Relaxed surfaces of Pd7Se4 (P21212)

Miller indices refer to the conventional cell with roughly a = 7.0 Å, b = 10.4 Å, c = 5.3 Å. A slab's termination, or an adsorbate's site, needn't be the most stable one. Unless it was free, the lattice is the bulk crystal's, which may come from another functional.

A (001) slab with PdSe4 beyond the crystal's formula (Pd36Se24), relaxed in r2SCAN:
60
Lattice="7.0384 0 0 0 10.36 0 0 0 28.6095" pbc="T T F"
Se 5.834 2.079 7.283
Se 0.943 7.961 7.397
Pd 5.948 6.273 7.613
Pd 6.823 10.231 7.57
Se 3.864 5.168 8.191
Se 3.56 0.058 8.948
Pd 4.112 2.652 8.947
Pd 0.525 2.418 8.955
Se 0.309 4.944 8.983
Pd 2.85 7.499 9.024
Pd 6.471 8.135 9.323
Se 0.016 0.086 10.013
Se 2.309 2.836 10.606
Pd 3.592 5.113 10.669
Pd 6.167 3.852 10.799
Pd 0.909 6.436 10.814
Se 4.627 7.507 10.763
Pd 2.201 9.524 10.81
Pd 4.82 0.783 10.906
Pd 1.385 4.24 12.394
Pd 5.703 6.069 12.446
Pd 2.577 1.353 12.501
Pd 7.026 0.017 12.629
Se 5.749 2.279 12.618
Se 1.194 8.084 12.608
Pd 4.33 9.015 12.606
Se 3.532 5.157 13.345
Se 0 5.093 14.236
Pd 0.528 2.366 14.297
Pd 4.048 2.814 14.313
Pd 2.864 7.496 14.335
Pd 6.383 8.044 14.274
Se 3.519 0.087 14.373
Se 0.012 0.023 15.265
Se 2.23 2.901 15.992
Pd 3.507 5.163 15.981
Pd 0.811 6.525 16.004
Se 4.713 7.456 16.002
Pd 6.097 3.827 16.109
Pd 4.904 0.94 16.216
Pd 2.184 9.471 16.164
Pd 1.301 4.397 17.703
Pd 2.648 1.328 17.81
Pd 5.72 6.016 17.799
Se 1.108 8.033 17.847
Pd 4.429 9.104 17.795
Pd 0.072 0.067 17.941
Se 5.828 2.344 18.004
Se 3.535 5.094 18.597
Pd 2.952 7.405 19.287
Se 3.828 0.236 19.626
Pd 6.369 8.041 19.586
Pd 0.593 2.528 19.663
Pd 4.044 2.762 19.655
Se 0.041 5.122 19.661
Se 0.344 0.012 20.419
Pd 3.304 5.309 21.039
Pd 2.429 9.267 20.996
Se 4.463 7.579 21.212
Se 2.315 3.101 21.326

A (001) slab with Se2 beyond the crystal's formula (Pd56Se34), relaxed in r2SCAN:
90
Lattice="10.36 0 0 0 14.0768 0 0 0 24.9487" pbc="T T F"
Se 10.025 2.972 7.241
Se 4.942 6.87 7.235
Se 4.932 13.954 7.255
Pd 2.569 6.32 7.664
Pd 2.567 13.317 7.726
Pd 8.83 0.977 8.197
Se 0.221 6.702 8.158
Se 0.162 13.319 8.167
Se 7.27 9.883 8.44
Se 2.646 11.128 8.732
Se 2.76 4.202 8.798
Pd 8.546 7.917 8.808
Se 7.393 2.772 8.854
Pd 5.093 3.556 8.894
Pd 9.222 4.66 8.877
Pd 5.02 10.602 8.926
Pd 9.075 11.45 8.916
Pd 6.391 6.162 9.019
Pd 0.887 9.107 9.043
Pd 6.531 13.291 8.961
Pd 3.918 0.989 9.125
Pd 1.014 2.168 9.062
Pd 3.946 7.98 9.13
Pd 6.284 8.608 10.519
Pd 4.18 12.662 10.546
Pd 6.188 1.456 10.609
Pd 4.144 5.575 10.605
Pd 0.068 6.869 10.73
Se 8.075 12.821 10.726
Pd 10.357 13.914 10.653
Pd 8.998 2.642 10.802
Pd 1.338 4.374 10.81
Se 8.057 5.793 10.75
Pd 1.252 11.356 10.759
Se 2.314 1.27 10.89
Se 2.299 8.27 10.855
Pd 9.13 9.533 10.915
Se 5.151 10.623 11.578
Se 5.187 3.559 11.666
Se 5.199 7.076 12.247
Se 5.164 14.063 12.322
Pd 8.069 0.563 12.358
Pd 8.018 7.609 12.432
Pd 2.315 13.418 12.425
Pd 7.495 4.178 12.524
Pd 2.329 6.449 12.492
Pd 2.838 9.987 12.517
Pd 7.509 11.147 12.457
Pd 2.889 2.957 12.591
Se 10.344 3.533 12.626
Se 0.019 10.52 12.701
Se 0.007 14.037 13.282
Se 10.331 6.973 13.37
Pd 3.95 8.063 14.034
Pd 3.818 0.877 14.147
Se 7.494 2.249 14.059
Se 7.479 9.326 14.094
Pd 6.518 13.222 14.138
Se 2.895 4.775 14.222
Pd 6.432 6.24 14.19
Pd 5.248 10.727 14.219
Se 2.877 11.803 14.199
Pd 1.008 2.063 14.34
Pd 5.177 3.682 14.295
Pd 9.324 12.021 14.343
Pd 9.36 4.934 14.402
Pd 1.104 8.988 14.43
Pd 9.098 2.53 15.824
Pd 9.126 9.616 15.818
Pd 6.194 1.351 15.887
Pd 6.067 8.489 15.905
Pd 1.21 11.434 15.929
Pd 1.351 4.305 15.987
Pd 3.895 6.146 16.033
Pd 10.2 6.994 16.023
Se 2.213 0.747 16.095
Pd 3.366 9.679 16.141
Pd 4.042 12.936 16.072
Pd 10.273 14.04 16.055
Se 7.826 6.468 16.216
Se 7.94 13.394 16.151
Se 2.09 7.713 16.509
Pd 3.65 2.542 16.752
Se 5.342 4.277 16.782
Se 5.401 10.894 16.791
Pd 7.747 4.279 17.223
Pd 7.749 11.276 17.285
Se 4.845 0.547 17.707
Se 10.112 3.642 17.694
Se 10.122 10.726 17.714

A (001) slab with Pd5Se4 beyond the crystal's formula (Pd26Se16), relaxed in r2SCAN:
42
Lattice="7.0384 0 0 0 10.36 0 0 0 24.9487" pbc="T T F"
Se 6.811 5.498 7.254
Pd 6.346 7.872 7.76
Se 6.829 10.195 8.275
Se 2.765 2.712 8.79
Se 4.185 7.515 8.76
Pd 6.195 3.961 8.988
Pd 3.608 5.03 8.962
Pd 4.765 1.112 9.072
Pd 1.025 6.41 9.11
Pd 2.133 9.516 9.087
Pd 5.63 6.216 10.55
Pd 1.487 4.111 10.616
Pd 4.373 9.027 10.729
Pd 6.972 0.01 10.769
Pd 2.652 1.346 10.843
Se 5.976 2.355 10.776
Se 1.316 8.07 10.829
Se 3.547 5.203 11.577
Se 0.035 5.204 12.314
Pd 4.224 2.912 12.449
Pd 6.47 8.029 12.399
Pd 0.705 2.268 12.5
Pd 2.951 7.511 12.55
Se 3.554 10.336 12.635
Se 0.028 10.337 13.371
Pd 6.171 3.834 14.106
Se 4.835 7.47 14.12
Se 2.457 2.825 14.172
Pd 3.453 5.17 14.18
Pd 0.854 6.513 14.219
Pd 5.006 1.069 14.333
Pd 2.111 9.324 14.399
Pd 4.544 9.13 15.839
Pd 1.246 4.068 15.876
Pd 5.652 6.024 15.862
Pd 0.089 0.15 15.986
Pd 2.675 1.219 15.961
Se 6.285 2.468 16.159
Se 0.666 8.025 16.188
Se 3.309 5.345 16.674
Pd 2.827 7.668 17.189
Se 3.292 10.042 17.695
